Relaxed structures from a DFT study of the 180° domain wall on (11-20) in wurtzite Zn0.833Mg0.167O

They can include metastable forms and reference structures, such as a clean host or a free molecule. Learned potentials proposed many of the starting structures, and made any amorphous part.

The alloy with the wall at one place (Mg20O120Zn100), relaxed in r2SCAN+rVV10:
240
Lattice="10.3557 0 0.002 0 11.1958 -0.0009 0.0026 2.7966 24.3881" pbc="T T T"
O 2.796 3.09 0.874
Mg 4.794 3.106 0.864
O 7.916 3.076 0.853
Zn 9.949 3.097 0.872
O 0.173 4.94 0.856
Zn 2.2 4.926 0.876
Zn 7.389 4.947 0.862
O 5.357 4.954 0.858
O 2.764 8.691 0.863
Zn 4.802 8.711 0.864
O 7.952 8.68 0.853
Zn 9.981 8.681 0.865
Zn 2.178 10.532 0.887
Mg 7.39 10.528 0.856
O 0.145 10.554 0.856
O 5.391 10.553 0.87
Zn 7.347 7.741 2.447
O 2.802 0.285 2.467
Zn 9.92 0.294 2.482
Zn 2.164 2.143 2.459
O 5.362 2.136 2.458
Zn 7.337 2.141 2.481
O 0.193 2.151 2.464
O 2.78 5.879 2.476
Zn 4.756 5.887 2.459
O 7.965 5.878 2.472
Zn 9.939 5.89 2.453
Zn 2.174 7.744 2.46
O 0.198 7.751 2.472
O 5.371 7.751 2.469
Mg 4.767 11.469 2.469
O 7.946 11.471 2.468
O 2.781 3.077 4.082
Zn 4.758 3.084 4.07
O 7.961 3.089 4.083
Zn 9.932 3.081 4.089
Zn 2.156 4.938 4.093
O 5.393 4.945 4.071
Mg 7.357 4.948 4.082
O 0.178 4.954 4.085
O 2.765 8.675 4.093
Zn 4.746 8.677 4.087
O 7.972 8.669 4.076
Mg 9.934 8.677 4.085
O 0.189 10.537 4.079
O 5.365 10.542 4.087
Zn 7.337 10.53 4.093
Zn 2.164 10.551 4.077
O 0.201 2.15 5.698
Zn 2.176 2.144 5.702
O 5.375 2.149 5.69
Zn 7.351 2.143 5.691
O 2.778 5.878 5.7
Zn 4.755 5.858 5.682
O 7.955 5.88 5.695
Zn 9.93 5.896 5.717
Mg 2.174 7.739 5.71
O 5.345 7.744 5.71
Zn 7.324 7.746 5.685
O 0.212 7.753 5.687
O 2.783 11.472 5.703
Zn 4.762 11.477 5.706
O 7.971 11.477 5.694
Zn 9.947 11.481 5.696
O 2.788 3.076 7.318
Zn 4.764 3.082 7.305
O 7.966 3.077 7.311
Zn 9.941 3.079 7.317
O 0.196 4.946 7.319
Zn 2.175 4.946 7.321
O 5.37 4.949 7.316
Zn 7.348 4.943 7.314
O 2.802 8.667 7.313
Mg 4.767 8.687 7.332
O 7.944 8.675 7.309
Zn 9.921 8.671 7.298
O 0.195 10.537 7.312
Zn 2.171 10.527 7.321
O 5.378 10.543 7.316
Zn 7.353 10.553 7.309
O 0.2 2.146 8.931
Zn 2.176 2.134 8.932
Zn 7.351 2.144 8.926
O 5.379 2.152 8.925
O 2.801 5.873 8.939
Mg 4.768 5.883 8.928
O 7.94 5.879 8.94
Zn 9.914 5.863 8.939
O 0.176 7.738 8.923
Zn 2.156 7.734 8.917
O 5.397 7.735 8.918
Mg 7.362 7.752 8.932
O 2.791 11.467 8.931
Zn 4.767 11.484 8.926
O 7.968 11.476 8.931
Zn 9.941 11.477 8.927
O 2.786 3.085 10.541
O 7.967 3.074 10.547
O 0.216 4.936 10.541
Mg 2.176 4.943 10.546
O 5.357 4.944 10.545
O 2.788 8.664 10.541
Zn 4.766 8.66 10.537
O 7.961 8.669 10.549
Zn 9.932 8.688 10.546
O 0.206 10.543 10.541
Zn 2.18 10.529 10.55
O 5.381 10.53 10.536
Zn 7.359 10.533 10.549
Zn 4.762 3.069 10.553
Zn 9.938 3.078 10.555
Zn 7.337 4.93 10.565
Zn 2.218 2.119 12.131
Zn 7.381 2.123 12.144
O 2.762 5.879 12.146
Zn 9.969 5.88 12.134
Zn 2.201 7.726 12.148
O 5.395 7.743 12.145
Zn 4.805 11.479 12.132
Zn 9.985 11.484 12.15
O 0.189 2.143 12.156
O 5.35 2.135 12.154
Zn 4.797 5.902 12.159
O 7.944 5.881 12.154
O 0.158 7.741 12.152
Mg 7.391 7.737 12.162
O 2.775 11.466 12.151
O 7.951 11.475 12.152
Zn 0.247 3.099 13.875
O 2.284 3.075 13.855
Mg 5.401 3.088 13.86
O 7.395 3.085 13.862
Zn 2.812 4.944 13.873
O 4.84 4.937 13.862
Zn 7.994 4.921 13.865
O 10.024 4.939 13.861
Zn 0.212 8.694 13.867
O 2.247 8.679 13.861
Zn 5.407 8.693 13.872
O 7.442 8.679 13.87
Zn 2.818 10.527 13.877
O 4.847 10.541 13.864
Zn 7.991 10.53 13.875
O 10.025 10.548 13.872
Zn 2.863 2.129 15.471
O 4.831 2.143 15.466
O 10.007 2.147 15.466
Zn 8.033 2.159 15.452
Zn 0.257 5.887 15.458
O 2.232 5.883 15.476
Zn 5.435 5.878 15.456
O 7.411 5.876 15.468
O 4.824 7.744 15.471
Zn 8.029 7.737 15.471
O 10.005 7.749 15.478
Zn 2.848 7.752 15.469
Mg 0.258 11.487 15.47
O 2.22 11.472 15.473
Zn 5.453 11.483 15.465
O 7.431 11.483 15.481
Zn 0.256 3.09 17.08
O 2.232 3.071 17.08
Zn 5.443 3.073 17.086
O 7.418 3.078 17.085
Zn 2.852 4.932 17.085
O 4.827 4.942 17.08
Zn 8.028 4.944 17.087
O 10.002 4.953 17.085
Mg 0.258 8.689 17.083
O 2.222 8.674 17.089
Zn 5.466 8.653 17.095
O 7.44 8.681 17.096
Zn 2.876 10.527 17.071
O 4.851 10.533 17.084
O 9.985 10.542 17.07
Mg 8.021 10.551 17.098
O 4.822 2.148 18.702
Zn 8.027 2.146 18.708
O 10.005 2.144 18.697
Zn 0.267 5.871 18.706
O 2.241 5.878 18.695
Zn 5.442 5.878 18.693
O 7.419 5.879 18.703
Mg 2.853 7.735 18.684
O 4.815 7.743 18.706
Zn 8.055 7.739 18.716
O 10.032 7.748 18.701
Zn 0.262 11.467 18.679
O 2.241 11.467 18.687
Zn 5.441 11.479 18.712
O 7.418 11.476 18.707
Zn 2.848 13.335 18.695
Zn 0.264 3.076 20.308
O 2.236 3.074 20.314
Zn 5.434 3.088 20.316
O 7.414 3.082 20.318
Zn 2.86 4.935 20.3
Zn 8.034 4.946 20.32
O 10.008 4.943 20.324
O 4.833 4.958 20.323
Zn 0.284 8.679 20.323
O 2.261 8.669 20.305
Mg 5.441 8.681 20.305
O 7.407 8.681 20.314
Zn 2.861 10.542 20.306
O 4.835 10.539 20.322
Zn 8.042 10.545 20.327
O 10.016 10.544 20.314
Zn 0.282 5.879 21.936
O 2.257 5.88 21.929
Mg 5.425 5.887 21.95
O 7.391 5.884 21.924
Zn 8.037 7.737 21.926
O 10.01 7.737 21.929
Zn 2.866 7.756 21.942
O 4.84 7.751 21.923
Zn 0.278 11.481 21.928
O 2.252 11.48 21.928
Mg 5.428 11.489 21.924
O 7.395 11.482 21.931
Zn 2.865 13.347 21.932
O 4.834 13.344 21.937
Zn 8.033 13.341 21.939
O 10.007 13.341 21.932
Zn 0.24 3.102 23.521
O 2.272 3.081 23.55
Mg 5.407 3.098 23.538
O 7.41 3.08 23.534
Zn 2.833 4.937 23.537
O 4.861 4.948 23.548
Zn 7.995 4.922 23.507
O 10.021 4.946 23.537
Zn 0.224 8.69 23.527
O 2.253 8.677 23.546
Zn 5.396 8.705 23.536
O 7.439 8.678 23.528
Zn 2.816 10.525 23.538
Zn 7.998 10.527 23.523
O 10.032 10.542 23.528
O 4.845 10.558 23.531

The alloy with the wall at one place (Mg20O120Zn100), relaxed in r2SCAN+rVV10:
240
Lattice="10.3557 0 0.0017 0 11.1958 -0.0013 0.0019 2.7959 24.3875" pbc="T T T"
O 7.91 3.071 0.847
O 0.169 4.944 0.849
O 2.796 3.088 0.853
Mg 4.79 3.088 0.855
Zn 9.947 3.103 0.864
Zn 2.198 4.93 0.864
O 5.35 4.937 0.852
Zn 7.381 4.935 0.855
O 2.777 8.675 0.852
Zn 4.807 8.7 0.866
O 7.923 8.681 0.86
Zn 9.964 8.693 0.857
O 0.171 10.54 0.855
Zn 2.202 10.517 0.856
Zn 7.379 10.539 0.878
O 5.345 10.555 0.86
Mg 9.942 0.296 2.448
Zn 2.156 2.163 2.446
Zn 4.757 5.884 2.444
Zn 2.161 7.741 2.446
O 2.754 0.286 2.463
Zn 4.73 0.283 2.471
O 5.361 2.139 2.458
Zn 7.333 2.126 2.46
O 0.185 2.153 2.455
O 2.78 5.878 2.466
O 7.961 5.881 2.46
Zn 9.936 5.884 2.453
O 0.185 7.749 2.461
O 5.368 7.746 2.469
Zn 7.345 7.748 2.473
O 7.98 11.472 2.475
O 2.778 3.075 4.075
Zn 4.754 3.072 4.076
O 7.957 3.075 4.072
Zn 9.932 3.092 4.075
Zn 2.166 4.94 4.085
O 5.367 4.941 4.066
Zn 7.34 4.938 4.07
O 0.19 4.955 4.078
O 2.745 8.672 4.084
Zn 4.721 8.683 4.071
O 7.97 8.688 4.082
Mg 9.933 8.665 4.088
O 0.158 10.538 4.061
Zn 2.135 10.543 4.081
O 5.371 10.539 4.075
Mg 7.333 10.539 4.074
O 0.189 2.148 5.688
Zn 2.164 2.143 5.693
O 5.368 2.144 5.691
Zn 7.345 2.144 5.694
O 2.775 5.879 5.695
Zn 4.752 5.862 5.682
O 7.954 5.879 5.685
Zn 9.929 5.887 5.703
O 0.205 7.746 5.691
Mg 2.167 7.737 5.709
O 5.34 7.745 5.691
Zn 7.317 7.738 5.668
O 2.769 11.469 5.694
Zn 4.746 11.471 5.689
O 7.952 11.474 5.68
Zn 9.93 11.476 5.691
O 2.778 3.072 7.309
Zn 4.759 3.085 7.305
O 7.96 3.083 7.304
Zn 9.931 3.082 7.305
O 0.189 4.947 7.313
Zn 2.165 4.937 7.308
Zn 7.333 4.944 7.295
O 5.362 4.955 7.315
O 2.801 8.673 7.302
Mg 4.769 8.69 7.309
O 7.933 8.675 7.297
Zn 9.909 8.667 7.301
O 0.181 10.538 7.308
Zn 2.156 10.529 7.319
O 5.361 10.547 7.309
Zn 7.335 10.555 7.297
O 0.186 2.145 8.926
Zn 2.157 2.137 8.931
O 5.363 2.151 8.925
Zn 7.334 2.159 8.92
O 2.8 5.881 8.916
Mg 4.767 5.887 8.94
O 7.947 5.882 8.92
Zn 9.922 5.881 8.932
O 0.19 7.741 8.915
Zn 2.166 7.743 8.919
O 5.36 7.747 8.917
Zn 7.332 7.751 8.932
O 2.803 11.48 8.916
Mg 4.769 11.493 8.913
O 7.944 11.482 8.923
Zn 9.918 11.477 8.924
O 2.798 3.081 10.519
Mg 4.796 3.103 10.526
O 7.909 3.08 10.543
Zn 9.949 3.096 10.521
O 0.174 4.939 10.529
Zn 2.198 4.922 10.502
Zn 7.366 4.937 10.524
O 5.336 4.954 10.538
O 2.757 8.68 10.525
Zn 4.8 8.702 10.526
O 7.951 8.675 10.531
Zn 9.981 8.695 10.52
O 0.176 10.547 10.523
Zn 2.206 10.531 10.508
Zn 7.38 10.52 10.532
O 5.347 10.554 10.518
Zn 2.836 2.126 12.239
O 9.989 2.145 12.247
O 4.877 2.158 12.239
Zn 0.234 5.892 12.25
O 2.269 5.873 12.23
Mg 5.407 5.9 12.244
Zn 2.806 7.737 12.247
O 4.835 7.745 12.235
O 10.025 7.739 12.237
Zn 0.22 11.494 12.243
O 2.251 11.481 12.233
Zn 5.395 11.488 12.246
O 7.429 11.48 12.238
Mg 7.998 2.131 12.253
O 7.404 5.882 12.255
Zn 7.995 7.723 12.25
Zn 0.276 3.083 13.837
O 2.252 3.072 13.844
O 7.387 3.074 13.844
Zn 2.861 4.943 13.845
O 4.831 4.934 13.838
O 10.001 4.942 13.846
Zn 0.261 8.678 13.842
Zn 5.434 8.689 13.825
Zn 8.022 10.525 13.821
O 10.001 10.542 13.845
Zn 2.844 10.551 13.844
Mg 5.424 3.073 13.868
Zn 8.024 4.928 13.851
O 2.235 8.679 13.853
O 7.41 8.667 13.853
O 4.819 10.549 13.855
Zn 2.853 2.118 15.468
O 4.826 2.131 15.472
O 10.005 2.146 15.454
Zn 8.031 2.159 15.456
Zn 0.262 5.887 15.461
O 2.234 5.873 15.459
Zn 5.439 5.867 15.454
O 7.415 5.881 15.463
Zn 2.863 7.732 15.463
O 4.84 7.744 15.458
Mg 8.016 7.741 15.467
O 9.981 7.744 15.458
Mg 0.243 11.48 15.452
O 2.207 11.463 15.466
Zn 5.46 11.462 15.479
O 7.439 11.469 15.462
Zn 0.256 3.081 17.068
O 2.232 3.071 17.075
Zn 5.431 3.074 17.087
O 7.41 3.074 17.08
Zn 2.846 4.937 17.076
O 4.819 4.941 17.072
Zn 8.023 4.939 17.073
O 10 4.946 17.077
Zn 0.265 8.661 17.072
O 2.24 8.672 17.071
Zn 5.447 8.682 17.08
O 7.424 8.675 17.08
Mg 2.848 10.531 17.06
O 4.811 10.542 17.085
Zn 8.047 10.542 17.096
O 10.028 10.542 17.076
Zn 2.849 2.149 18.698
Zn 0.26 5.872 18.695
O 2.234 5.868 18.695
Zn 5.436 5.878 18.682
O 7.412 5.875 18.691
Zn 2.854 7.732 18.679
O 4.831 7.744 18.698
Zn 8.026 7.746 18.711
O 10.005 7.74 18.697
Zn 0.289 11.466 18.704
O 2.265 11.463 18.685
Mg 5.437 11.481 18.685
O 7.401 11.466 18.7
O 4.824 13.336 18.698
Zn 8.034 13.325 18.685
O 10.009 13.331 18.687
Zn 0.258 3.071 20.304
O 2.232 3.07 20.314
Zn 5.441 3.087 20.302
O 7.416 3.068 20.305
Zn 2.848 4.933 20.314
O 4.823 4.948 20.305
Zn 8.028 4.933 20.3
O 10.001 4.937 20.311
Zn 0.291 8.682 20.297
O 2.265 8.664 20.316
Mg 5.438 8.655 20.322
O 7.403 8.682 20.317
Zn 2.878 10.538 20.308
O 4.856 10.527 20.295
Mg 8.037 10.538 20.301
O 10.001 10.537 20.31
Zn 0.26 5.861 21.932
O 2.234 5.872 21.929
Zn 5.438 5.876 21.932
O 7.413 5.875 21.915
Mg 2.837 7.727 21.942
O 4.798 7.734 21.923
Zn 8.043 7.735 21.923
O 10.023 7.737 21.918
Zn 0.273 11.463 21.93
O 2.245 11.461 21.928
Zn 5.451 11.475 21.914
O 7.425 11.457 21.917
Zn 2.851 13.329 21.929
O 4.823 13.334 21.916
Zn 8.021 13.321 21.925
O 10.001 13.326 21.92
Zn 0.218 3.079 23.52
O 2.252 3.07 23.53
Zn 5.4 3.086 23.516
O 7.431 3.064 23.531
Zn 2.817 4.914 23.52
O 4.852 4.937 23.533
Zn 7.984 4.915 23.51
O 10.012 4.932 23.538
Zn 0.222 8.701 23.524
O 2.251 8.675 23.532
Zn 5.409 8.668 23.52
O 7.441 8.673 23.526
Zn 2.838 10.513 23.528
O 4.878 10.538 23.535
Mg 7.979 10.532 23.539
O 9.977 10.536 23.524

The alloy with the wall at one place (Mg20O120Zn100), relaxed in r2SCAN+rVV10:
240
Lattice="10.3557 0 0 0 11.1958 0 0.0059 2.7932 24.3879" pbc="T T T"
O 7.909 3.071 0.848
O 0.168 4.944 0.849
O 2.795 3.089 0.852
Mg 4.789 3.088 0.855
Zn 9.946 3.103 0.863
Zn 2.197 4.931 0.863
O 5.35 4.938 0.853
Zn 7.38 4.936 0.856
O 2.776 8.675 0.852
Zn 4.806 8.7 0.867
O 7.922 8.682 0.861
Zn 9.963 8.693 0.856
O 0.17 10.541 0.855
Zn 2.201 10.518 0.856
Zn 7.378 10.539 0.879
O 5.344 10.555 0.86
Mg 9.941 0.297 2.447
Zn 2.154 2.164 2.443
Zn 4.756 5.884 2.445
Zn 2.16 7.741 2.446
O 2.753 0.286 2.462
Zn 4.729 0.283 2.471
O 5.361 2.139 2.457
Zn 7.332 2.126 2.462
O 0.184 2.153 2.455
O 2.779 5.879 2.465
O 7.96 5.881 2.461
Zn 9.935 5.884 2.451
O 0.184 7.75 2.462
O 5.367 7.746 2.47
Zn 7.344 7.748 2.474
O 7.979 11.472 2.478
O 2.777 3.075 4.072
Zn 4.753 3.072 4.075
O 7.956 3.074 4.075
Zn 9.93 3.093 4.075
Zn 2.166 4.94 4.085
O 5.367 4.941 4.066
Zn 7.339 4.938 4.072
O 0.189 4.955 4.079
O 2.745 8.672 4.083
Zn 4.72 8.682 4.073
O 7.969 8.687 4.083
Mg 9.932 8.665 4.087
O 0.157 10.538 4.062
Zn 2.134 10.543 4.08
O 5.37 10.539 4.074
Mg 7.332 10.539 4.076
O 0.187 2.15 5.69
Zn 2.161 2.14 5.684
O 5.367 2.142 5.688
Zn 7.343 2.142 5.696
O 2.775 5.879 5.694
Zn 4.751 5.863 5.681
O 7.954 5.877 5.687
Zn 9.927 5.889 5.699
O 0.205 7.747 5.692
Mg 2.167 7.736 5.706
O 5.338 7.746 5.693
Zn 7.314 7.736 5.666
O 2.767 11.467 5.693
Zn 4.744 11.47 5.689
O 7.951 11.472 5.683
Zn 9.928 11.479 5.687
O 2.781 3.077 7.297
Zn 4.762 3.085 7.306
O 7.963 3.082 7.307
Zn 9.935 3.082 7.313
O 0.192 4.945 7.311
Zn 2.167 4.938 7.313
Zn 7.336 4.942 7.302
O 5.365 4.952 7.311
O 2.803 8.674 7.301
Mg 4.769 8.688 7.317
O 7.937 8.677 7.295
Zn 9.912 8.668 7.304
O 0.181 10.537 7.307
Zn 2.155 10.527 7.322
O 5.362 10.542 7.307
Zn 7.335 10.554 7.305
O 0.177 2.143 8.918
Zn 2.2 2.117 8.89
O 5.337 2.154 8.914
Zn 7.369 2.154 8.912
O 2.789 5.887 8.903
Mg 4.788 5.894 8.924
O 7.923 5.87 8.922
Zn 9.958 5.892 8.908
O 0.167 7.741 8.911
Zn 2.197 7.731 8.896
O 5.347 7.744 8.912
Zn 7.374 7.729 8.905
O 2.795 11.476 8.902
Mg 4.791 11.502 8.899
O 7.911 11.484 8.924
Zn 9.947 11.495 8.898
Zn 0.247 3.093 10.641
O 2.279 3.076 10.614
Mg 5.394 3.102 10.614
O 7.394 3.08 10.645
Zn 2.824 4.936 10.628
Zn 7.987 4.92 10.647
O 10.017 4.938 10.625
O 4.853 4.953 10.63
Zn 0.209 8.696 10.629
O 2.24 8.683 10.617
Zn 5.394 8.698 10.628
O 7.432 8.671 10.627
Zn 2.818 10.526 10.628
Zn 7.978 10.52 10.643
O 10.008 10.547 10.617
O 4.851 10.553 10.613
Zn 2.873 2.135 12.224
Mg 8.03 2.147 12.228
O 9.992 2.148 12.232
O 4.845 2.157 12.235
Zn 0.267 5.88 12.225
O 2.242 5.882 12.232
Mg 5.423 5.891 12.229
O 7.39 5.876 12.242
O 4.817 7.747 12.23
Zn 8.026 7.731 12.229
O 10.001 7.74 12.23
Zn 2.845 7.758 12.224
Zn 0.26 11.478 12.218
O 2.235 11.476 12.226
Zn 5.433 11.477 12.226
O 7.413 11.488 12.234
Zn 0.279 3.085 13.845
O 2.255 3.072 13.846
O 7.391 3.069 13.836
O 4.834 4.936 13.837
O 10.003 4.945 13.842
Zn 0.263 8.678 13.847
O 2.237 8.679 13.85
Zn 5.438 8.691 13.834
Zn 8.026 10.526 13.829
O 10.004 10.545 13.84
Mg 5.423 3.07 13.871
Zn 2.863 4.945 13.853
Zn 8.025 4.928 13.854
O 7.412 8.666 13.851
Zn 2.849 10.552 13.853
O 4.823 10.553 13.854
Mg 0.243 11.48 15.45
Zn 2.853 2.122 15.468
O 4.827 2.132 15.474
O 10.004 2.146 15.453
Zn 8.029 2.161 15.452
Zn 0.261 5.885 15.458
O 2.234 5.875 15.462
Zn 5.438 5.867 15.454
O 7.415 5.881 15.462
Zn 2.861 7.736 15.461
O 4.839 7.744 15.458
Mg 8.016 7.742 15.465
O 9.981 7.744 15.456
O 2.207 11.465 15.467
Zn 5.459 11.461 15.48
O 7.439 11.47 15.463
Zn 0.256 3.082 17.069
O 2.232 3.072 17.077
Zn 5.431 3.075 17.089
O 7.41 3.075 17.079
Zn 2.845 4.938 17.078
O 4.819 4.941 17.073
Zn 8.023 4.94 17.074
O 10 4.947 17.075
Zn 0.264 8.662 17.073
O 2.239 8.673 17.071
Zn 5.446 8.682 17.081
O 7.423 8.675 17.079
Mg 2.847 10.532 17.061
O 4.81 10.543 17.087
Zn 8.047 10.542 17.097
O 10.028 10.543 17.074
Zn 2.849 2.15 18.699
O 4.824 2.141 18.7
Zn 0.259 5.873 18.695
O 2.233 5.869 18.697
Zn 5.435 5.878 18.683
O 7.412 5.876 18.691
Zn 2.854 7.734 18.68
O 4.831 7.745 18.698
Zn 8.025 7.747 18.711
O 10.004 7.741 18.696
Zn 0.288 11.466 18.704
O 2.264 11.465 18.686
Mg 5.436 11.482 18.686
O 7.4 11.467 18.701
Zn 8.033 13.326 18.686
O 10.008 13.331 18.687
Zn 0.257 3.072 20.305
O 2.23 3.071 20.315
Zn 5.441 3.088 20.303
O 7.415 3.069 20.305
Zn 2.847 4.934 20.315
O 4.822 4.949 20.305
Zn 8.028 4.934 20.3
O 10 4.937 20.309
Zn 0.29 8.683 20.297
O 2.265 8.665 20.316
Mg 5.437 8.656 20.322
O 7.402 8.683 20.317
Zn 2.877 10.539 20.308
O 4.855 10.528 20.296
Mg 8.036 10.539 20.302
O 10 10.537 20.308
Zn 0.259 5.862 21.933
O 2.232 5.873 21.929
Zn 5.437 5.877 21.932
O 7.412 5.875 21.915
Mg 2.836 7.728 21.942
O 4.797 7.735 21.923
Zn 8.042 7.735 21.923
O 10.022 7.737 21.916
Zn 0.272 11.464 21.93
O 2.244 11.462 21.928
Zn 5.45 11.476 21.915
O 7.424 11.458 21.918
Zn 2.85 13.329 21.93
O 4.822 13.334 21.916
Zn 8.02 13.322 21.926
O 10 13.327 21.919
Zn 0.217 3.079 23.52
O 2.25 3.071 23.53
Zn 5.399 3.087 23.517
O 7.43 3.065 23.532
Zn 2.816 4.915 23.52
O 4.851 4.937 23.533
Zn 7.983 4.916 23.511
O 10.01 4.933 23.537
Zn 0.221 8.702 23.524
O 2.249 8.675 23.532
Zn 5.408 8.668 23.52
O 7.44 8.673 23.526
Zn 2.837 10.513 23.528
O 4.877 10.538 23.536
Mg 7.977 10.533 23.54
O 9.976 10.537 23.522

The alloy with the wall at one place (Mg20O120Zn100), relaxed in r2SCAN+rVV10:
240
Lattice="10.3557 0 0 0 11.1958 0 0.0059 2.7932 24.3879" pbc="T T T"
O 2.802 3.089 0.859
Mg 4.796 3.089 0.861
O 7.916 3.072 0.853
Zn 9.953 3.104 0.868
O 0.175 4.944 0.855
Zn 2.204 4.931 0.87
O 5.356 4.938 0.858
Zn 7.387 4.936 0.861
O 2.783 8.675 0.858
Zn 4.813 8.7 0.873
O 7.928 8.682 0.867
Zn 9.97 8.693 0.862
O 0.178 10.541 0.861
Zn 2.208 10.518 0.862
Zn 7.384 10.54 0.884
O 5.351 10.555 0.866
Zn 4.762 5.884 2.45
O 2.759 0.287 2.469
Zn 4.736 0.283 2.476
Mg 9.948 0.297 2.452
O 5.367 2.14 2.464
Zn 7.339 2.126 2.466
O 0.192 2.153 2.46
Zn 2.162 2.164 2.452
O 2.785 5.879 2.472
O 7.967 5.882 2.465
Zn 9.942 5.884 2.457
Zn 2.167 7.741 2.453
O 5.374 7.746 2.475
Zn 7.351 7.748 2.479
O 0.191 7.75 2.467
O 7.986 11.473 2.482
O 2.784 3.075 4.081
Zn 4.76 3.072 4.082
O 7.963 3.076 4.078
Zn 9.938 3.093 4.079
Zn 2.173 4.94 4.093
O 5.373 4.941 4.071
Zn 7.346 4.939 4.075
O 0.196 4.955 4.084
O 2.751 8.672 4.09
Zn 4.726 8.683 4.077
O 7.976 8.688 4.088
Mg 9.939 8.665 4.092
O 0.164 10.538 4.067
Zn 2.141 10.544 4.088
O 5.377 10.539 4.08
Mg 7.34 10.539 4.079
O 0.195 2.148 5.693
Zn 2.17 2.143 5.699
O 5.374 2.143 5.697
Zn 7.351 2.144 5.698
O 2.781 5.88 5.703
Zn 4.757 5.863 5.686
O 7.96 5.88 5.689
Zn 9.935 5.887 5.706
O 0.211 7.746 5.697
Mg 2.173 7.738 5.715
O 5.346 7.745 5.697
Zn 7.323 7.739 5.673
O 2.774 11.469 5.701
Zn 4.751 11.471 5.694
O 7.958 11.474 5.685
Zn 9.936 11.477 5.695
O 2.785 3.075 7.315
Zn 4.766 3.083 7.312
O 7.965 3.084 7.308
Zn 9.939 3.08 7.31
O 0.194 4.946 7.318
Zn 2.172 4.941 7.321
Zn 7.342 4.946 7.301
O 5.369 4.953 7.318
O 2.807 8.675 7.309
Mg 4.774 8.689 7.316
O 7.94 8.676 7.303
Zn 9.917 8.666 7.307
O 0.187 10.538 7.314
Zn 2.162 10.532 7.33
O 5.368 10.547 7.314
Zn 7.343 10.557 7.304
O 0.191 2.146 8.93
Zn 2.163 2.14 8.931
O 5.364 2.156 8.937
Zn 7.338 2.161 8.921
O 2.804 5.878 8.929
Mg 4.774 5.883 8.937
O 7.948 5.88 8.927
Zn 9.923 5.882 8.928
O 0.195 7.744 8.924
Zn 2.171 7.743 8.92
O 5.362 7.748 8.924
Zn 7.333 7.751 8.93
O 2.808 11.479 8.926
Mg 4.775 11.492 8.914
O 7.946 11.481 8.932
Zn 9.92 11.478 8.923
O 2.801 3.083 10.541
O 7.948 3.083 10.549
Zn 9.92 3.089 10.539
O 0.193 4.948 10.544
Zn 2.165 4.947 10.546
Zn 7.327 4.945 10.546
O 2.788 8.679 10.539
O 7.972 8.678 10.541
Zn 9.945 8.679 10.545
O 0.203 10.543 10.532
Zn 2.177 10.543 10.538
O 5.37 10.558 10.533
Mg 4.77 3.086 10.555
O 5.355 4.949 10.552
Zn 4.772 8.691 10.554
Zn 7.345 10.536 10.561
Zn 2.18 2.131 12.12
O 5.391 2.155 12.147
O 2.801 5.883 12.142
Zn 9.953 5.896 12.14
O 0.18 7.739 12.149
Zn 2.209 7.723 12.137
Zn 7.387 7.742 12.146
O 2.767 11.484 12.146
Zn 4.805 11.511 12.142
Zn 9.979 11.475 12.138
Mg 7.39 2.127 12.155
O 0.148 2.152 12.158
Mg 4.8 5.901 12.161
O 7.919 5.875 12.165
O 5.357 7.75 12.152
O 7.95 11.477 12.151
Zn 0.241 3.108 13.881
O 2.276 3.073 13.851
Mg 5.408 3.079 13.878
O 7.407 3.074 13.868
Zn 2.825 4.932 13.866
O 4.855 4.931 13.854
Zn 7.989 4.913 13.892
O 10.018 4.949 13.861
Zn 0.229 8.689 13.87
O 2.26 8.676 13.858
Zn 5.399 8.71 13.857
O 7.432 8.672 13.871
Zn 2.808 10.536 13.867
Zn 7.993 10.515 13.855
O 10.029 10.54 13.86
O 4.841 10.559 13.863
Zn 2.857 2.121 15.463
O 4.829 2.131 15.476
O 10.008 2.145 15.467
Zn 8.035 2.156 15.465
Zn 0.267 5.89 15.463
O 2.238 5.875 15.466
Zn 5.44 5.868 15.453
O 7.416 5.886 15.478
Zn 2.864 7.735 15.46
O 4.841 7.744 15.466
Mg 8.021 7.741 15.469
O 9.984 7.743 15.467
Mg 0.252 11.483 15.453
O 2.212 11.466 15.473
Zn 5.459 11.464 15.481
O 7.439 11.473 15.473
Zn 0.264 3.086 17.083
O 2.239 3.071 17.078
Zn 5.436 3.077 17.091
O 7.415 3.076 17.09
Zn 2.854 4.936 17.083
O 4.825 4.943 17.079
Zn 8.029 4.939 17.086
O 10.006 4.949 17.082
Zn 0.272 8.666 17.082
O 2.245 8.672 17.075
Zn 5.454 8.684 17.088
O 7.43 8.674 17.086
Mg 2.855 10.531 17.067
O 4.816 10.543 17.092
Zn 8.054 10.541 17.104
O 10.034 10.547 17.079
Zn 2.856 2.15 18.702
O 4.83 2.142 18.703
Zn 0.266 5.875 18.702
O 2.24 5.869 18.7
Zn 5.441 5.878 18.688
O 7.418 5.878 18.7
Zn 2.86 7.734 18.683
O 4.837 7.746 18.704
Zn 8.031 7.747 18.717
O 10.01 7.742 18.702
Zn 0.294 11.467 18.71
O 2.271 11.465 18.69
Mg 5.443 11.482 18.69
O 7.407 11.467 18.707
Zn 8.038 13.326 18.695
O 10.014 13.332 18.695
Zn 0.265 3.073 20.312
O 2.238 3.071 20.319
Zn 5.447 3.088 20.308
O 7.422 3.07 20.313
Zn 2.854 4.934 20.319
O 4.828 4.949 20.311
Zn 8.034 4.935 20.308
O 10.007 4.938 20.315
Zn 0.297 8.684 20.303
O 2.272 8.665 20.321
Mg 5.444 8.656 20.328
O 7.409 8.684 20.324
Zn 2.884 10.54 20.313
O 4.862 10.528 20.301
Mg 8.043 10.539 20.308
O 10.007 10.538 20.314
Zn 0.266 5.863 21.939
O 2.239 5.873 21.935
Zn 5.444 5.877 21.938
O 7.419 5.876 21.922
Mg 2.843 7.728 21.947
O 4.803 7.735 21.929
Zn 8.049 7.736 21.929
O 10.029 7.738 21.922
Zn 0.279 11.464 21.936
O 2.251 11.462 21.934
Zn 5.456 11.476 21.92
O 7.431 11.459 21.924
Zn 2.857 13.33 21.934
O 4.829 13.335 21.921
Zn 8.027 13.322 21.933
O 10.007 13.328 21.925
Zn 0.224 3.08 23.527
O 2.258 3.071 23.536
Zn 5.406 3.087 23.521
O 7.436 3.066 23.538
Zn 2.823 4.915 23.526
O 4.858 4.937 23.539
Zn 7.99 4.916 23.517
O 10.018 4.933 23.542
Zn 0.228 8.703 23.53
O 2.256 8.675 23.538
Zn 5.415 8.668 23.526
O 7.447 8.674 23.532
Zn 2.844 10.514 23.534
O 4.884 10.539 23.541
Mg 7.984 10.534 23.546
O 9.983 10.537 23.528
